Relaxed surfaces of SrCu3O4 (Cmmm)

Miller indices refer to the conventional cell with roughly a = 5.5 Å, b = 11.0 Å, c = 3.6 Å. A slab's termination, or an adsorbate's site, needn't be the most stable one. Unless it was free, the lattice is the bulk crystal's, which may come from another functional.

A (001) slab (12 Cu, 16 O and 4 Sr atoms, net moment 1 μB), relaxed in r2SCAN with the first 16 atoms held:
32
Lattice="5.4688 0 0 2.7344 5.4594 0 0 0 27.8471" pbc="T T F"
Cu 2.734 0 11.256
O 1.381 1.376 11.256
O 4.087 1.376 11.256
Cu 2.734 2.741 11.256
Cu 5.469 2.718 11.256
O 4.116 4.083 11.256
O 6.822 4.083 11.256
Sr 0 0 13.034
Cu 2.734 0 14.813
O 1.381 1.376 14.813
O 4.087 1.376 14.813
Cu 2.734 2.741 14.813
Cu 5.469 2.718 14.813
O 4.116 4.083 14.813
O 6.822 4.083 14.813
Sr 0 0 16.591
Cu 2.734 0 7.641
O 1.454 1.454 7.836
O 4.015 1.454 7.836
Cu 5.469 2.646 7.768
Cu 2.734 2.813 7.768
O 4.188 4.006 7.836
O 6.749 4.006 7.836
Sr 0 0 9.395
Cu 2.734 0 18.428
Cu 2.734 2.711 18.446
Cu 5.469 2.749 18.446
O 1.344 1.36 18.497
O 4.125 1.36 18.497
O 4.078 4.099 18.497
O 6.86 4.099 18.497
Sr 0 0 19.957

A (111) slab (24 Cu, 32 O and 8 Sr atoms), relaxed in r2SCAN:
64
Lattice="6.1059 0 0 -1.2077 12.0925 0 0 0 26.1765" pbc="T T F"
O 4.163 4.836 8.003
O 0.506 10.882 8.003
Cu 2.482 4.302 8.312
Cu 4.931 10.348 8.312
O 0.689 3.876 8.618
O 3.138 9.922 8.617
Sr 3.488 0.171 8.825
Cu 4.905 3.297 8.77
Sr -0.169 6.217 8.825
Cu 1.248 9.344 8.77
O 3.071 2.668 9.145
O -0.586 8.715 9.145
Cu 1.225 2.293 9.557
Cu 3.674 8.34 9.557
O 5.511 1.722 9.734
O 1.854 7.769 9.734
O 1.793 0.8 10.633
O 4.242 6.846 10.633
Cu 6.068 0.261 10.867
Cu 2.411 6.308 10.867
O 0.589 5.838 11.303
O 3.038 11.884 11.303
Sr 3.693 2.317 11.652
Cu 4.865 5.357 11.684
Sr 0.036 8.364 11.652
Cu 1.208 11.403 11.685
O 3.026 4.857 11.976
O -0.631 10.904 11.976
Cu 1.215 4.345 12.354
Cu 3.664 10.391 12.354
O 5.499 3.859 12.722
O 1.842 9.905 12.722
O 1.814 2.875 13.454
O 4.264 8.921 13.455
Cu -0.007 2.388 13.823
Cu 2.442 8.434 13.823
O 4.288 1.876 14.201
O 0.631 7.922 14.2
Cu 2.449 1.376 14.492
Sr 3.62 4.416 14.524
Cu 4.898 7.423 14.492
Sr -0.036 10.462 14.524
O 0.619 0.896 14.874
O 3.068 6.942 14.874
Cu 4.903 0.426 15.309
Cu 1.246 6.472 15.309
O -0.585 5.933 15.544
O 1.864 11.979 15.544
O 1.803 5.011 16.443
O 4.252 11.057 16.443
Cu -0.017 4.44 16.619
Cu 2.432 10.486 16.619
O 4.243 4.065 17.032
O 0.586 10.111 17.032
Sr 1.376 0.516 17.352
Cu 2.408 3.436 17.406
Sr 3.826 6.562 17.352
Cu 4.858 9.482 17.406
O 0.518 2.857 17.559
O 2.968 8.903 17.559
Cu 4.831 2.431 17.865
Cu 1.175 8.477 17.865
O 3.15 1.897 18.173
O -0.506 7.944 18.173

A (131) slab (30 Cu, 40 O and 10 Sr atoms), relaxed in r2SCAN:
80
Lattice="9.374 0 0 0.7866 9.8224 0 0 0 26.3526" pbc="T T F"
O 2.252 2.215 8.022
O 7.332 7.126 8.022
Cu 1.688 0.491 8.163
O 6.288 3.618 8.197
Cu 6.768 5.402 8.163
O 1.994 8.53 8.197
Sr 3.771 4.01 8.559
Sr 8.851 8.921 8.559
Cu 6.046 1.857 8.689
Cu 1.753 6.768 8.689
O 5.772 0.02 8.994
O 1.478 4.932 8.994
Cu 0.926 2.971 9.103
Cu 6.006 7.882 9.103
O 0.296 1.12 9.362
O 5.376 6.032 9.362
O 4.814 2.277 10.17
O 9.895 7.188 10.17
Cu 4.433 0.407 10.316
Cu 9.513 5.318 10.316
O 9.047 3.463 10.496
O 4.754 8.374 10.496
Cu 8.583 1.596 10.818
Cu 4.289 6.508 10.818
Sr 6.508 4.075 10.877
Sr 2.214 8.986 10.877
O 3.969 4.621 11.217
O 9.05 9.532 11.217
Cu 3.591 2.77 11.499
Cu 8.672 7.681 11.499
O 3.183 0.925 11.734
O 8.263 5.836 11.734
O 7.472 2.058 12.322
O 3.179 6.969 12.322
Cu 7.055 0.202 12.62
Cu 2.762 5.113 12.62
O 2.362 3.238 12.88
O 7.442 8.149 12.88
Cu 1.971 1.375 13.176
Sr 9.198 3.831 13.176
Cu 7.051 6.286 13.176
Sr 4.905 8.742 13.176
O 6.661 4.424 13.472
O 2.367 9.335 13.472
Cu 6.261 2.548 13.732
Cu 1.967 7.46 13.732
O 5.844 0.692 14.031
O 1.55 5.603 14.031
O 0.76 1.825 14.619
O 5.84 6.736 14.619
Cu 5.431 4.892 14.854
Cu 1.138 9.803 14.854
O 5.053 3.041 15.136
O 0.759 7.952 15.136
Cu 4.734 1.154 15.535
Sr 2.515 3.587 15.475
Cu 9.814 6.065 15.535
Sr 7.595 8.498 15.475
O 9.349 4.199 15.856
O 5.056 9.11 15.856
Cu 8.884 2.343 16.036
Cu 4.59 7.254 16.036
O 8.502 0.473 16.183
O 4.208 5.384 16.183
O 3.647 1.63 16.99
O 8.727 6.541 16.99
Cu 8.097 4.691 17.249
Cu 3.803 9.602 17.249
O 7.545 2.73 17.359
O 3.251 7.641 17.359
Cu 7.27 0.893 17.663
Cu 2.976 5.804 17.663
Sr 5.252 3.652 17.793
Sr 0.958 8.563 17.793
Cu 2.255 2.259 18.189
O 2.735 4.043 18.155
Cu 7.335 7.171 18.189
O 7.815 8.954 18.155
O 1.69 0.535 18.331
O 6.771 5.447 18.33

A (121) slab (48 Cu, 64 O and 16 Sr atoms), relaxed in r2SCAN:
128
Lattice="13.0311 0 0 -3.8822 12.456 0 0 0 24.5828" pbc="T T F"
O -0.573 2.782 7.649
O -2.514 9.01 7.649
Cu 11.462 1.242 7.811
Sr 10.462 4.309 7.839
Cu 9.521 7.47 7.811
Sr 8.521 10.537 7.839
Cu 0.629 4.192 7.901
O 8.492 5.857 7.874
Cu -1.312 10.42 7.901
O 6.55 12.084 7.874
O 6.306 2.842 8.029
Cu 7.245 4.364 7.977
O 1.781 5.583 8.005
O 4.365 9.07 8.029
Cu 5.304 10.592 7.977
O -0.161 11.811 8.005
Sr 5.727 0.537 8.84
Sr 3.786 6.765 8.84
Cu 2.627 0.477 9.03
O -0.621 5.222 9.01
O 5.94 5.331 9.014
Cu 0.686 6.705 9.03
O -2.562 11.45 9.01
O 3.999 11.559 9.014
Cu 9.131 0.535 9.062
O 10.16 2.148 9.095
Cu 4.936 3.602 9.065
Cu 7.19 6.763 9.062
O 8.219 8.376 9.095
Cu 2.995 9.83 9.065
O 3.784 2.037 9.195
O 1.843 8.265 9.195
O 1.437 1.359 10.291
Cu -1.677 6.064 10.324
O -0.504 7.587 10.291
Cu -3.618 12.292 10.324
O 8.006 1.41 10.404
Sr -0.668 2.911 10.374
Cu 2.594 2.901 10.356
Cu 9.061 2.951 10.357
O 3.741 4.427 10.36
O 10.197 4.468 10.373
O 6.065 7.638 10.404
Sr -2.609 9.139 10.374
Cu 0.653 9.129 10.356
Cu 7.12 9.179 10.357
O 1.8 10.655 10.36
O 8.256 10.696 10.373
O 12.154 0.644 11.628
Cu 6.75 2.226 11.616
O 1.436 3.786 11.607
O 7.913 3.782 11.605
Cu 2.571 5.342 11.6
Cu 9.046 5.347 11.633
Sr 5.763 5.357 11.638
O 10.213 6.872 11.628
Cu 4.808 8.454 11.616
O -0.506 10.014 11.607
O 5.972 10.01 11.605
Cu 0.63 11.57 11.6
Sr 3.822 11.585 11.638
Cu 7.105 11.575 11.633
O 5.641 0.665 11.652
O 3.7 6.893 11.652
Sr 1.309 1.471 12.945
Cu 11.057 1.481 12.95
O 1.431 6.163 12.931
Sr -0.632 7.699 12.945
Cu 9.116 7.709 12.95
O -0.51 12.391 12.931
Cu 4.501 1.486 12.982
O -0.841 3.046 12.978
O 5.637 3.042 12.976
Cu 0.323 4.602 12.967
O 7.949 6.184 12.955
Cu 2.56 7.714 12.982
O -2.782 9.274 12.978
O 3.696 9.27 12.976
Cu -1.618 10.83 12.967
O 6.008 12.412 12.955
O 3.331 2.401 14.223
O 9.906 2.36 14.21
Cu 4.478 3.926 14.227
Sr 7.74 3.917 14.208
Cu 11.042 3.877 14.226
O -0.934 5.418 14.179
O 1.39 8.629 14.223
O 7.965 8.588 14.21
Sr 5.799 10.144 14.208
Cu 9.101 10.105 14.226
Cu 2.537 10.154 14.227
O -2.875 11.646 14.179
Cu 8.749 0.764 14.259
O 5.635 5.468 14.292
Cu 6.808 6.992 14.259
O 3.694 11.696 14.292
O 3.288 4.791 15.388
O 1.347 11.019 15.388
Cu 12.913 0.065 15.521
Cu 2.136 3.226 15.518
O 9.943 4.68 15.488
Cu 10.972 6.293 15.521
Cu 0.195 9.454 15.518
O 8.002 10.908 15.488
Cu 6.386 0.122 15.552
O 1.132 1.497 15.568
O 7.693 1.606 15.573
Cu 4.445 6.35 15.552
O -0.809 7.725 15.568
O 5.752 7.834 15.573
Sr 3.286 0.062 15.743
Sr 1.345 6.29 15.743
O 5.292 1.244 16.578
Cu -0.173 2.463 16.606
O 0.766 3.986 16.554
O 3.35 7.472 16.578
Cu -2.114 8.691 16.606
O -1.175 10.214 16.554
O 11.612 0.971 16.709
Sr 9.641 2.519 16.744
Cu 6.443 2.636 16.681
O 9.671 7.199 16.709
Sr 7.7 8.747 16.744
Cu 4.502 8.864 16.681
Cu 8.641 5.585 16.771
Cu 6.7 11.813 16.771
O 7.645 4.046 16.934
O 5.704 10.274 16.934
